Relaxed point defects in TlInP2 (I-42d)

Each is one defect in a periodic cell, named by the atoms that it adds and removes. Nearby atoms may have rearranged, and its site needn't be the most stable one. Unless it was free, the lattice is the bulk crystal's, which may come from another functional.

One P vacancy (In12P23Tl12, charge +3), relaxed in r2SCAN+rVV10:
47
Lattice="2.9744 -8.9232 -5.9491 2.9744 8.9232 -5.9491 8.9232 -2.9744 5.9491" pbc="T T T"
Tl 5.969 -3.009 -8.996
In 9.2 -0.321 -8.59
Tl 5.662 3.277 -8.629
P 4.415 -4.483 -7.466
P 7.38 -1.508 -7.399
P 4.442 1.402 -7.436
In 6.238 -5.643 -6.252
Tl 3.007 -2.887 -5.969
Tl 8.934 -3.014 -5.892
In 5.968 0.023 -5.937
In 11.885 -0.016 -5.912
Tl 8.899 2.954 -5.889
In 5.923 5.938 -5.907
P 4.516 -1.459 -4.47
P 10.431 -1.476 -4.452
P 4.511 4.416 -4.473
P 7.386 -4.484 -4.374
P 13.317 -4.477 -4.44
P 7.398 1.466 -4.445
Tl 8.988 -5.992 -2.971
In 11.861 -2.961 -3.002
In 5.928 -2.926 -2.983
Tl 2.97 0.031 -3.029
In 5.977 2.965 -2.986
Tl 8.889 5.923 -3.011
Tl 8.924 0.005 -2.942
P 10.374 -10.319 -1.533
P 7.456 -7.446 -1.452
P 10.406 -4.41 -1.504
P 1.54 -1.562 -1.54
P 7.43 -1.533 -1.491
P 4.487 1.493 -1.506
P 10.427 1.542 -1.504
P 7.423 4.417 -1.482
P 4.505 -4.38 -1.447
Tl 11.607 5.664 -0.331
In 8.907 -2.986 -0.032
Tl 6.021 0.027 0.001
Tl 11.864 -0.002 -0.008
In 8.922 2.963 -0.034
P 10.375 -7.39 1.418
P 4.419 -1.457 1.434
P 10.358 -1.512 1.45
P 7.471 -4.45 1.465
P 7.52 1.486 1.487
In 8.901 -5.945 2.928
In 8.955 -0.032 2.928

One P vacancy (In12P23Tl12, charge -3), relaxed in r2SCAN+rVV10:
47
Lattice="2.9744 -8.9232 -5.9491 2.9744 8.9232 -5.9491 8.9232 -2.9744 5.9491" pbc="T T T"
Tl 6.26 2.408 -9.003
Tl 5.883 -2.962 -8.844
P 7.472 -1.225 -7.634
P 4.333 1.441 -7.381
P 4.565 -4.703 -7.297
Tl 8.835 -2.853 -6.058
In 5.901 -0.005 -6.01
Tl 2.996 -3.146 -5.895
Tl 3.282 -8.44 -5.7
In 5.966 -6.401 -5.684
P 7.367 -4.462 -4.548
P 13.395 -4.406 -4.503
P 4.533 -1.536 -4.484
P 10.45 -1.499 -4.479
P 7.383 1.487 -4.522
P 4.47 4.491 -4.463
In 5.884 -8.389 -3.336
Tl 8.925 -5.889 -3.002
In 5.942 -3.04 -2.97
In 11.897 -3.029 -2.977
Tl 2.976 -0.088 -2.961
Tl 8.913 -0.003 -3.012
In 5.942 2.972 -3.039
P 4.525 1.48 -1.552
P 10.353 -10.351 -1.483
P 7.429 -7.415 -1.493
P 4.368 -4.438 -1.535
P 7.485 -1.604 -1.506
P 1.384 -1.486 -1.464
P 10.358 1.557 -1.493
P 7.385 4.441 -1.523
P 10.463 -4.485 -1.44
In 2.916 -2.937 -0.064
In 8.919 -8.874 -0.008
Tl 5.94 -5.845 -0.041
In 8.967 -3.02 0.024
Tl 5.983 -0.062 -0.037
Tl 11.819 0.018 0.04
In 8.914 3.061 0.006
P 7.479 -4.456 1.527
P 10.334 -1.501 1.546
P 4.314 -1.403 1.457
P 7.497 1.499 1.46
P 10.448 -7.602 1.61
In 8.976 -6.005 2.972
Tl 5.888 -2.884 2.967
In 8.883 0.018 3.027

One P vacancy (In12P23Tl12, charge +1), loosely relaxed in r2SCAN+rVV10:
47
Lattice="2.9744 -8.9232 -5.9491 2.9744 8.9232 -5.9491 8.9232 -2.9744 5.9491" pbc="T T T"
Tl 5.922 -2.977 -8.974
In 9.135 -0.319 -8.69
P 4.367 -4.449 -7.456
P 4.522 1.48 -7.531
P 7.369 -1.497 -7.382
In 6.108 -5.683 -6.169
In 5.89 0.051 -5.961
Tl 3.026 2.982 -6.016
Tl 8.82 3.045 -5.964
In 5.918 5.887 -6.017
Tl 8.935 -2.99 -5.883
In 11.877 0.058 -5.905
Tl 3.026 -8.696 -5.763
P 4.499 -1.484 -4.476
P 7.366 1.486 -4.459
P 4.504 4.454 -4.458
P 7.372 -4.469 -4.38
P 13.343 -4.409 -4.45
P 10.453 -1.484 -4.431
Tl 3.234 -6.374 -3.433
Tl 8.946 -6.001 -2.961
Tl 2.937 -0.039 -3.004
Tl 8.9 -0.001 -2.983
In 5.94 2.971 -2.973
In 5.88 -2.971 -2.933
In 11.888 -2.979 -2.92
In 11.905 2.987 -2.926
Tl 8.965 5.919 -2.944
P 4.339 -4.534 -1.653
P 10.396 -10.3 -1.472
P 7.394 -7.464 -1.474
P 10.365 -4.409 -1.482
P 7.396 -1.523 -1.486
P 4.428 1.513 -1.488
P 10.396 1.532 -1.49
P 7.412 4.423 -1.478
P 1.453 -1.446 -1.401
In 8.902 -2.944 -0.007
Tl 5.988 0.063 0.007
In 8.957 3.019 -0.031
Tl 11.803 -5.916 0.054
P 4.437 -1.523 1.403
P 10.397 -1.482 1.444
P 7.491 -4.48 1.465
P 7.529 1.52 1.479
P 10.406 -7.478 1.562
In 8.934 -0.032 2.934

One P vacancy (In12P23Tl12, charge -1), loosely relaxed in r2SCAN+rVV10:
47
Lattice="2.9744 -8.9232 -5.9491 2.9744 8.9232 -5.9491 8.9232 -2.9744 5.9491" pbc="T T T"
Tl 5.878 -2.863 -9.033
In 8.864 0.07 -8.726
P 4.381 -4.449 -7.548
P 4.454 1.445 -7.459
P 7.365 -1.47 -7.384
In 5.785 -6.036 -6.155
Tl 3.554 -8.291 -5.99
Tl 2.991 2.98 -5.965
Tl 8.819 -3.065 -5.9
In 5.852 -0.008 -5.93
In 11.909 -0.032 -5.873
P 13.535 -4.175 -4.625
P 7.203 -4.625 -4.475
P 4.468 -1.578 -4.499
P 7.357 1.48 -4.474
P 4.49 4.496 -4.453
P 10.384 -1.548 -4.434
Tl 3.553 -6.546 -3.007
Tl 8.9 -5.985 -3.007
In 11.935 -3.012 -2.992
Tl 2.941 -0.113 -3.03
Tl 8.868 -0.013 -2.964
In 11.984 2.865 -2.974
In 5.935 2.984 -2.998
In 5.874 -3.036 -2.944
Tl 8.89 6.007 -2.937
P 4.429 1.492 -1.563
P 10.399 -10.317 -1.496
P 4.386 -4.446 -1.459
P 10.39 -4.443 -1.515
P 7.379 -1.565 -1.484
P 1.436 -1.52 -1.472
P 10.391 1.527 -1.497
P 7.401 4.426 -1.487
P 7.462 -7.436 -1.383
Tl 11.765 -6.06 0.024
In 8.918 -2.981 -0.015
In 2.944 -2.928 -0.007
Tl 5.933 0.047 -0.011
In 9.059 3.134 -0.024
Tl 5.94 -5.841 0.055
P 7.524 1.59 1.385
P 10.36 -1.493 1.469
P 4.327 -1.36 1.519
P 10.534 -7.68 1.642
P 7.528 -4.456 1.556
In 8.845 0.02 2.885

One P vacancy (In12P23Tl12, charge +2, atomic moments summing to 0.5 μB), loosely relaxed in r2SCAN+rVV10:
47
Lattice="2.9744 -8.9232 -5.9491 2.9744 8.9232 -5.9491 8.9232 -2.9744 5.9491" pbc="T T T"
Tl 5.973 -3.004 -8.956
In 9.147 -0.266 -8.644
P 4.525 1.463 -7.504
P 4.386 -4.458 -7.443
P 7.379 -1.485 -7.383
In 6.14 -5.661 -6.151
In 5.894 5.895 -5.958
Tl 8.935 -2.995 -5.891
In 5.904 0.033 -5.941
In 11.876 0.028 -5.914
Tl 8.859 3.021 -5.903
P 4.505 -1.478 -4.457
P 4.501 4.419 -4.457
P 7.39 -4.454 -4.358
P 13.3 -4.483 -4.409
P 10.443 -1.474 -4.442
P 7.368 1.478 -4.448
Tl 3.188 -6.085 -3.16
Tl 2.976 0.034 -3.024
Tl 8.913 0.019 -2.97
In 11.913 2.94 -2.989
In 5.953 2.964 -2.957
Tl 8.892 5.925 -3.004
Tl 8.977 -5.97 -2.947
In 5.929 -2.921 -2.927
In 11.886 -2.933 -2.943
P 10.365 -10.299 -1.537
P 4.459 -4.412 -1.508
P 10.39 -4.379 -1.483
P 1.517 -1.531 -1.52
P 7.427 -1.498 -1.469
P 4.442 1.52 -1.462
P 10.407 1.548 -1.496
P 7.418 4.422 -1.472
P 7.426 -7.429 -1.448
Tl 11.59 5.702 -0.278
Tl 11.93 0.011 -0.082
Tl 11.837 -5.882 0.031
In 8.896 -2.958 -0.002
Tl 5.981 0.037 0.019
In 8.911 2.967 -0.016
P 4.391 -1.488 1.421
P 10.396 -1.483 1.429
P 10.402 -7.46 1.484
P 7.494 -4.468 1.487
P 7.503 1.49 1.505
In 8.977 -0.025 2.922

One P vacancy (In12P23Tl12, charge -2, atomic moments summing to 0.5 μB), relaxed in r2SCAN+rVV10:
47
Lattice="2.9744 -8.9232 -5.9491 2.9744 8.9232 -5.9491 8.9232 -2.9744 5.9491" pbc="T T T"
Tl 5.851 -2.899 -9.015
In 8.803 0.08 -8.78
P 4.405 -4.475 -7.516
P 4.523 1.48 -7.524
P 7.367 -1.486 -7.398
In 5.863 0 -5.96
Tl 3.005 2.962 -6.007
In 5.632 -6.081 -5.926
Tl 8.855 -3.041 -5.9
In 11.95 -0.032 -5.925
Tl 3.482 -8.488 -5.806
P 13.439 -4.27 -4.606
P 7.248 -4.57 -4.489
P 4.477 -1.538 -4.489
P 10.422 -1.51 -4.454
P 7.342 1.496 -4.477
P 4.479 4.492 -4.477
Tl 3.679 -6.473 -3.1
Tl 8.888 -5.951 -3.001
In 5.923 -2.999 -2.958
In 11.936 -2.99 -2.987
Tl 2.953 -0.072 -2.989
Tl 8.888 0.008 -2.993
In 5.886 2.98 -2.984
P 10.447 -10.377 -1.482
P 4.439 -4.409 -1.462
P 10.392 -4.416 -1.506
P 1.436 -1.548 -1.503
P 7.395 -1.519 -1.484
P 10.398 1.536 -1.511
P 4.357 1.563 -1.488
P 7.395 4.42 -1.511
P 7.455 -7.458 -1.415
Tl 11.798 -6.038 0.012
Tl 5.951 -5.857 0.042
In 8.911 -2.964 -0.01
In 2.948 -2.937 -0.029
Tl 5.891 0.061 -0.027
In 8.991 3.075 -0.026
P 7.489 1.552 1.414
P 7.531 -4.462 1.541
P 10.37 -1.483 1.463
P 4.314 -1.37 1.515
P 10.555 -7.679 1.604
In 9.031 -6.07 2.942
In 8.858 0.012 2.916
Tl 5.925 -2.908 3.008

One P vacancy (In12P23Tl12, charge -4, atomic moments summing to 0.6 μB), relaxed in r2SCAN+rVV10:
47
Lattice="2.9744 -8.9232 -5.9491 2.9744 8.9232 -5.9491 8.9232 -2.9744 5.9491" pbc="T T T"
Tl 5.857 -2.943 -8.845
P 7.479 -1.242 -7.623
P 4.414 1.49 -7.435
P 4.553 -4.675 -7.3
Tl 8.8 -2.869 -6.025
In 5.913 0.01 -6.027
Tl 2.978 -3.116 -5.908
Tl 3.346 -8.538 -5.629
In 5.845 -6.384 -5.619
P 7.352 -4.487 -4.526
P 13.361 -4.411 -4.512
P 4.542 -1.521 -4.491
P 10.457 -1.494 -4.482
P 7.379 1.492 -4.506
P 4.469 4.495 -4.457
In 5.824 -8.489 -3.387
Tl 3.328 -6.386 -3.225
Tl 8.893 -5.909 -2.969
In 5.955 -3.028 -2.965
In 11.92 -2.993 -2.973
Tl 8.938 0.013 -3.014
In 5.929 2.977 -3.015
Tl 2.994 -0.078 -2.95
P 7.397 -7.487 -1.523
P 10.457 -4.454 -1.46
P 4.399 -4.43 -1.525
P 7.488 -1.574 -1.507
P 1.414 -1.514 -1.474
P 4.483 1.519 -1.508
P 10.367 1.565 -1.475
P 7.382 4.445 -1.51
P 10.409 -10.399 -1.439
Tl 5.947 -5.887 -0.059
In 2.948 -2.957 -0.059
In 8.927 -8.887 -0.03
In 8.961 -3.005 0.021
Tl 5.961 -0.049 -0.034
Tl 11.858 -0.006 0.022
In 8.886 3.043 0.021
P 7.475 -4.461 1.501
P 10.344 -1.499 1.545
P 4.354 -1.447 1.47
P 7.481 1.484 1.486
P 10.391 -7.543 1.569
In 8.954 -5.979 2.964
Tl 5.924 -2.899 2.984
In 8.888 0.007 3.046

One Tl vacancy (In12P24Tl11, charge -3), relaxed in r2SCAN+rVV10:
47
Lattice="2.9744 -8.9232 -5.9491 2.9744 8.9232 -5.9491 8.9232 -2.9744 5.9491" pbc="T T T"
Tl 5.819 -2.882 -9.019
P 7.435 -1.437 -7.483
P 4.454 1.438 -7.469
P 4.48 -4.53 -7.445
Tl 8.922 -2.971 -5.985
In 5.948 -0.001 -5.981
In 5.872 -6.046 -5.887
Tl 2.971 -3.025 -5.943
Tl 2.988 2.97 -5.933
P 4.296 -7.664 -4.714
P 13.522 -4.253 -4.672
P 7.377 -4.481 -4.478
P 4.501 -1.48 -4.462
P 10.473 -1.486 -4.475
P 7.391 1.487 -4.46
P 4.508 4.49 -4.45
In 5.863 -8.853 -3.106
Tl 3.081 -6.06 -3.108
In 11.968 -3.049 -3.071
Tl 8.917 -5.963 -2.966
In 5.941 -2.989 -2.981
Tl 8.956 0.002 -2.963
In 5.945 2.992 -2.97
Tl 2.88 -0.119 -2.866
P 7.404 -7.511 -1.507
P 4.448 -4.441 -1.502
P 10.43 -4.41 -1.498
P 7.436 -1.541 -1.479
P 4.447 1.533 -1.503
P 10.418 1.561 -1.47
P 7.467 4.414 -1.499
P 10.613 -10.526 -1.252
P 1.316 -1.373 -1.262
In 8.985 -8.977 -0.089
In 2.918 -2.935 -0.086
Tl 5.985 -5.919 0.017
In 8.94 -2.981 0.023
Tl 5.922 0.012 0.025
In 8.991 3.056 0.085
P 10.337 -7.457 1.509
P 7.501 -4.451 1.547
P 4.402 -1.521 1.495
P 10.368 -1.491 1.529
P 7.508 1.482 1.496
In 9.029 -5.885 3.066
Tl 6.05 -2.827 3.09
In 8.846 -0.07 3.071

One Tl vacancy (In12P24Tl11, charge -2, atomic moments summing to 0.5 μB), loosely relaxed in r2SCAN+rVV10:
47
Lattice="2.9744 -8.9232 -5.9491 2.9744 8.9232 -5.9491 8.9232 -2.9744 5.9491" pbc="T T T"
Tl 5.811 -2.873 -9.003
P 7.426 -1.434 -7.476
P 4.453 1.429 -7.47
P 4.485 -4.525 -7.434
Tl 8.911 -2.973 -5.991
In 5.942 -0.004 -5.975
In 5.872 -6.037 -5.869
Tl 2.993 2.973 -5.946
In 5.926 5.962 -5.926
P 4.296 -7.665 -4.717
P 13.547 -4.262 -4.695
P 7.376 -4.475 -4.47
P 4.496 -1.491 -4.458
P 10.466 -1.498 -4.472
P 7.385 1.481 -4.46
P 4.491 4.473 -4.428
In 5.857 -8.841 -3.08
Tl 3.075 -6.069 -3.083
In 11.985 -3.049 -3.085
Tl 8.923 -5.951 -2.968
In 5.942 -2.987 -2.975
Tl 8.946 -0.009 -2.968
In 5.953 2.984 -2.965
Tl 2.924 -0.043 -2.904
In 11.923 3.004 -2.917
P 7.416 -7.501 -1.502
P 4.427 -4.425 -1.501
P 10.442 -4.407 -1.51
P 7.437 -1.544 -1.478
P 4.456 1.547 -1.479
P 10.395 1.544 -1.465
P 7.46 4.408 -1.488
P 1.396 -1.454 -1.362
P 10.589 -10.491 -1.304
In 8.965 -8.966 -0.04
Tl 11.89 -5.992 -0.006
Tl 5.967 -5.933 0.019
In 8.947 -2.985 0.006
Tl 5.939 0.012 0.017
In 8.989 3.056 0.094
P 10.357 -7.454 1.517
P 7.482 -4.443 1.521
P 4.417 -1.487 1.521
P 10.362 -1.482 1.513
P 7.501 1.488 1.498
In 8.87 -0.043 3.049
Tl 6.029 -2.862 3.088

One In vacancy (In11P24Tl12, charge -3), loosely relaxed in r2SCAN+rVV10:
47
Lattice="2.9744 -8.9232 -5.9491 2.9744 8.9232 -5.9491 8.9232 -2.9744 5.9491" pbc="T T T"
Tl 5.958 0.007 -11.867
In 8.863 -0.074 -8.865
Tl 6.088 -2.898 -8.842
Tl 5.833 2.902 -8.828
P 4.477 -4.477 -7.431
P 7.282 -1.25 -7.257
P 4.66 1.24 -7.234
Tl 8.885 -2.876 -6.059
Tl 3.039 2.867 -6.065
In 5.938 5.904 -5.96
In 5.955 -5.936 -5.945
In 11.879 0.02 -5.944
Tl 8.763 2.87 -5.864
Tl 3.109 -2.861 -5.824
P 7.104 1.223 -4.703
P 4.75 -1.246 -4.627
P 7.404 -4.423 -4.473
P 4.483 4.428 -4.472
P 4.515 -7.421 -4.429
P 13.343 -4.466 -4.423
P 10.46 -1.486 -4.444
Tl 8.81 0.107 -3.1
In 6 2.877 -3.088
In 5.886 -2.904 -3.044
Tl 3.061 -0.099 -3.049
In 11.888 2.958 -2.983
Tl 8.918 5.921 -2.976
Tl 8.908 -5.911 -2.942
In 11.974 -2.883 -2.907
P 10.411 -10.353 -1.491
P 7.404 -7.478 -1.488
P 4.462 -4.414 -1.523
P 10.453 -4.405 -1.478
P 1.484 -1.537 -1.491
P 7.443 -1.539 -1.508
P 4.454 1.54 -1.502
P 10.392 1.51 -1.506
P 7.417 4.37 -1.51
In 8.926 -2.979 -0.014
Tl 5.947 -0.001 -0.021
In 8.946 2.983 -0.001
P 10.387 -7.423 1.475
P 7.462 -4.49 1.461
P 4.398 -1.496 1.485
P 10.378 -1.502 1.495
P 7.481 1.5 1.5
In 8.957 0.011 2.975

One In vacancy (In11P24Tl12, charge -2, atomic moments summing to 0.5 μB), loosely relaxed in r2SCAN+rVV10:
47
Lattice="2.9744 -8.9232 -5.9491 2.9744 8.9232 -5.9491 8.9232 -2.9744 5.9491" pbc="T T T"
Tl 5.994 -2.925 -8.864
In 8.885 0.007 -8.9
Tl 5.861 2.926 -8.846
P 4.454 -4.486 -7.424
P 7.325 -1.301 -7.343
P 4.671 1.243 -7.29
In 5.963 -5.929 -5.963
Tl 3.04 2.866 -6.008
In 5.936 5.914 -5.963
Tl 2.996 -8.916 -5.941
Tl 8.896 -2.909 -5.939
Tl 8.773 2.883 -5.851
Tl 3.102 -2.864 -5.805
P 7.114 1.227 -4.713
P 4.76 -1.256 -4.641
P 4.508 -7.399 -4.459
P 13.332 -4.458 -4.458
P 4.5 4.435 -4.456
P 7.381 -4.439 -4.443
P 10.467 -1.459 -4.426
Tl 8.799 0.112 -3.075
In 6.003 2.873 -3.07
In 5.872 -2.896 -3.029
Tl 3.072 -0.098 -3.049
In 11.89 2.959 -2.984
Tl 8.926 5.93 -2.976
Tl 8.928 -5.92 -2.937
In 11.961 -2.92 -2.918
P 10.416 -10.354 -1.495
P 7.412 -7.46 -1.475
P 4.462 -4.413 -1.508
P 10.451 -4.412 -1.471
P 1.492 -1.539 -1.501
P 7.43 -1.536 -1.5
P 4.456 1.535 -1.504
P 10.404 1.503 -1.502
P 7.405 4.392 -1.511
In 8.914 -8.906 -0.009
In 8.92 -2.98 -0.025
Tl 5.937 -0.004 -0.013
In 8.933 2.97 -0.003
P 10.378 -7.43 1.48
P 7.464 -4.484 1.468
P 4.388 -1.499 1.5
P 10.378 -1.518 1.493
P 7.478 1.493 1.495
In 8.956 0.005 2.964

One interstitial P atom (In12P25Tl12, charge +1), loosely relaxed in r2SCAN+rVV10:
49
Lattice="2.9744 -8.9232 -5.9491 2.9744 8.9232 -5.9491 8.9232 -2.9744 5.9491" pbc="T T T"
Tl 6.097 -2.796 -8.496
P 4.674 1.195 -7.613
P 4.475 -4.465 -7.363
P 7.646 -1.27 -7.252
In 5.948 -5.961 -5.932
Tl 8.872 2.929 -5.9
Tl 8.967 -2.964 -5.796
In 6.005 -0.003 -5.809
P 13.419 -4.656 -4.711
P 4.24 4.558 -4.651
P 4.505 -7.444 -4.479
P 7.377 -4.481 -4.426
P 4.504 -1.515 -4.438
P 10.585 -1.518 -4.372
P 7.365 1.541 -4.319
In 6.008 -8.857 -3.017
Tl 3.028 -5.909 -3.002
In 11.954 -3.199 -3.033
In 5.937 -2.991 -2.951
Tl 3 0.005 -2.977
In 5.761 3.061 -3.037
Tl 8.889 -5.966 -2.921
Tl 8.988 0.001 -2.851
P 7.277 4.621 -1.676
P 10.54 -10.208 -1.602
P 10.413 -4.455 -1.47
P 7.421 -1.565 -1.465
P 1.512 -1.497 -1.524
P 4.439 1.559 -1.497
P 7.431 -7.489 -1.427
P 4.454 -4.432 -1.443
P 10.516 1.637 -1.309
Tl 11.991 -0.449 -0.241
In 8.532 3.049 -0.233
In 8.963 -8.971 -0.03
In 8.877 -3.041 0
In 2.942 -2.945 -0.035
Tl 5.895 -0.033 -0.037
Tl 11.843 -5.969 0.071
P 11.065 2.158 0.828
P 10.368 -1.571 1.442
P 7.379 1.518 1.429
P 10.322 -7.469 1.528
P 7.443 -4.49 1.505
P 4.385 -1.493 1.471
In 9.129 0.223 2.74
In 8.939 -5.903 2.982
Tl 6.052 -2.842 2.951
Tl 8.935 -2.91 5.841

One interstitial P atom (In12P25Tl12, charge +3), loosely relaxed in r2SCAN+rVV10:
49
Lattice="2.9744 -8.9232 -5.9491 2.9744 8.9232 -5.9491 8.9232 -2.9744 5.9491" pbc="T T T"
Tl 5.98 -2.996 -8.965
Tl 5.905 2.972 -8.907
P 4.383 -4.424 -7.509
P 7.398 -1.399 -7.517
P 4.447 1.427 -7.441
In 5.72 -5.936 -6.01
In 5.957 0.019 -5.995
P 8.901 -5.958 -5.936
Tl 2.987 -2.937 -5.895
Tl 8.921 -2.697 -5.944
In 11.916 0.016 -5.906
P 7.51 -4.599 -4.635
P 4.452 -7.428 -4.453
P 4.598 -1.48 -4.452
P 7.425 1.452 -4.509
P 4.492 4.468 -4.531
P 13.368 -4.435 -4.435
P 10.493 -1.435 -4.391
In 5.95 2.961 -3.172
In 5.938 -8.875 -3.013
In 5.99 -3.008 -2.981
In 11.896 -2.988 -2.969
Tl 2.966 -0.048 -3.009
Tl 8.932 0.065 -2.95
Tl 8.924 -5.953 -2.714
P 4.497 -4.451 -1.531
P 7.529 -1.593 -1.529
P 1.503 -1.522 -1.477
P 10.477 1.52 -1.507
P 10.389 -10.361 -1.448
P 7.397 -7.536 -1.435
P 10.438 -4.371 -1.412
P 4.59 1.652 -1.357
P 7.282 4.272 -1.343
In 2.991 -3.015 -0.076
Tl 5.952 -5.929 0.005
Tl 5.94 -0.293 -0.001
Tl 0.016 -0.008 0.003
Tl 11.904 -0.033 -0.022
In 9.108 2.968 -0.004
In 8.929 -2.975 0.086
P 7.331 1.59 1.328
P 10.39 -7.417 1.492
P 7.461 -4.481 1.526
P 4.329 -1.565 1.529
P 10.369 -1.433 1.532
In 8.961 -5.942 2.962
Tl 5.972 -2.944 2.974
In 8.857 0.007 2.98

One interstitial P atom (In12P25Tl12, charge -1), relaxed in r2SCAN+rVV10:
49
Lattice="2.9744 -8.9232 -5.9491 2.9744 8.9232 -5.9491 8.9232 -2.9744 5.9491" pbc="T T T"
In 8.954 -0.128 -8.926
Tl 5.449 3.2 -8.808
Tl 5.56 -3.435 -8.595
P 7.374 -1.527 -7.572
P 4.38 1.392 -7.362
P 4.102 -5.384 -6.606
Tl 9.061 -2.734 -6.055
In 6.082 0.009 -6.037
In 6.55 -5.987 -5.923
Tl 3.113 -3.027 -5.858
Tl 3.013 3.053 -5.863
P 3.55 -6.848 -5.008
P 7.701 -4.27 -4.479
P 4.62 -1.439 -4.479
P 7.483 1.496 -4.535
P 13.414 -4.541 -4.408
P 10.563 -1.415 -4.43
P 4.511 4.561 -4.433
P 5.364 -6.833 -3.869
In 5.998 2.995 -3.138
Tl 8.701 5.89 -3.14
In 5.994 -3.035 -3.042
In 11.942 -3.027 -3.036
Tl 2.992 -0.021 -2.979
Tl 8.947 0.012 -2.974
In 11.677 3.127 -2.959
Tl 8.969 -5.956 -2.926
P 10.156 -10.451 -1.629
P 4.405 -4.436 -1.61
P 4.686 1.436 -1.621
P 7.511 -7.552 -1.506
P 10.55 -4.486 -1.463
P 7.519 -1.616 -1.52
P 1.445 -1.514 -1.522
P 7.384 4.389 -1.505
P 10.379 1.555 -1.441
Tl 5.975 -5.968 -0.175
Tl 11.64 5.838 -0.17
In 2.95 -3.008 -0.096
In 9.007 -8.875 0.019
In 9.04 -3.013 -0.014
Tl 6.125 -0.048 0.017
In 8.919 3.04 0.032
P 4.363 -1.464 1.332
P 7.388 -4.389 1.372
P 10.152 -7.162 1.486
P 10.388 -1.477 1.517
P 7.57 1.482 1.551
In 8.867 -0.139 3.061

One interstitial P atom (In12P25Tl12, charge -3), loosely relaxed in r2SCAN+rVV10:
49
Lattice="2.9744 -8.9232 -5.9491 2.9744 8.9232 -5.9491 8.9232 -2.9744 5.9491" pbc="T T T"
Tl 5.935 -2.916 -8.936
P 4.507 1.475 -7.52
P 7.492 -1.443 -7.437
P 4.478 -4.407 -7.344
In 5.939 -0.02 -6.055
Tl 8.761 2.965 -5.952
Tl 3.014 -8.924 -5.921
In 6.008 -5.845 -5.891
In 11.65 0.144 -5.853
Tl 8.882 -2.982 -5.84
Tl 3.527 2.447 -5.221
P 4.511 -7.359 -4.476
P 4.443 -1.426 -4.543
P 7.225 1.535 -4.456
P 13.309 -4.404 -4.43
P 10.33 -1.401 -4.367
P 4.66 4.7 -4.389
P 7.419 -4.472 -4.328
Tl 9.26 -6.316 -3.391
Tl 2.884 -5.856 -3.058
In 5.799 -2.98 -3.128
Tl 3.142 0.365 -3.085
In 5.95 -8.819 -2.932
In 11.846 -2.876 -2.949
Tl 8.891 0.233 -2.895
In 6.027 3.157 -2.874
P 10.296 -4.4 -1.651
P 7.189 -1.43 -1.746
P 1.545 -1.372 -1.577
P 10.69 1.544 -1.554
P 7.395 -7.313 -1.514
P 4.372 -4.351 -1.531
P 7.541 4.49 -1.366
P 4.631 1.687 -1.333
P 10.191 -10.336 -1.208
In 8.634 -2.988 -0.4
Tl 11.765 -5.778 -0.054
In 2.98 -2.799 -0.062
In 9.179 2.963 -0.138
Tl 6.065 0.062 0.086
P 9.815 -0.713 0.384
P 8.377 0.821 1.098
P 7.343 -4.387 1.345
P 10.29 -7.304 1.427
P 4.43 -1.365 1.507
P 9.615 -2.099 2.064
In 8.879 -5.738 2.894
Tl 5.967 -2.886 2.974
In 8.879 -0.089 3.447

One interstitial P atom (In12P25Tl12, charge +2, atomic moments summing to 0.5 μB), loosely relaxed in r2SCAN+rVV10:
49
Lattice="2.9744 -8.9232 -5.9491 2.9744 8.9232 -5.9491 8.9232 -2.9744 5.9491" pbc="T T T"
Tl 6.101 -2.816 -8.436
P 4.707 1.217 -7.627
P 4.451 -4.478 -7.369
P 7.663 -1.259 -7.268
In 5.946 -5.957 -5.938
Tl 8.896 2.949 -5.919
Tl 8.957 -2.958 -5.782
In 6.026 0.002 -5.81
P 13.43 -4.687 -4.714
P 4.222 4.56 -4.643
P 4.498 -7.443 -4.487
P 7.368 -4.477 -4.425
P 4.519 -1.507 -4.45
P 10.593 -1.51 -4.376
P 7.393 1.555 -4.332
In 6.023 -8.841 -3.037
Tl 3.051 -5.876 -3.025
In 11.968 -3.187 -3.009
Tl 3.021 0.013 -2.997
In 5.781 3.052 -3.012
Tl 8.889 -5.958 -2.933
In 5.934 -2.985 -2.948
Tl 8.949 -0.046 -2.88
P 7.275 4.647 -1.679
P 10.519 -10.233 -1.586
P 10.42 -4.46 -1.48
P 1.523 -1.481 -1.543
P 4.436 1.562 -1.5
P 7.439 -7.481 -1.438
P 4.451 -4.42 -1.436
P 7.42 -1.568 -1.449
P 10.505 1.636 -1.285
Tl 11.987 -0.505 -0.241
In 8.504 3.055 -0.24
In 8.964 -8.953 -0.032
In 8.896 -3.047 -0.005
In 2.927 -2.932 -0.043
Tl 5.892 -0.022 -0.04
Tl 11.844 -5.955 0.077
P 11.001 2.085 0.893
P 7.381 1.514 1.43
P 10.321 -7.457 1.528
P 7.457 -4.489 1.505
P 10.359 -1.562 1.453
P 4.384 -1.489 1.458
In 9.076 0.185 2.776
Tl 6.054 -2.84 2.921
In 8.942 -5.901 2.996
Tl 8.948 -2.922 5.834
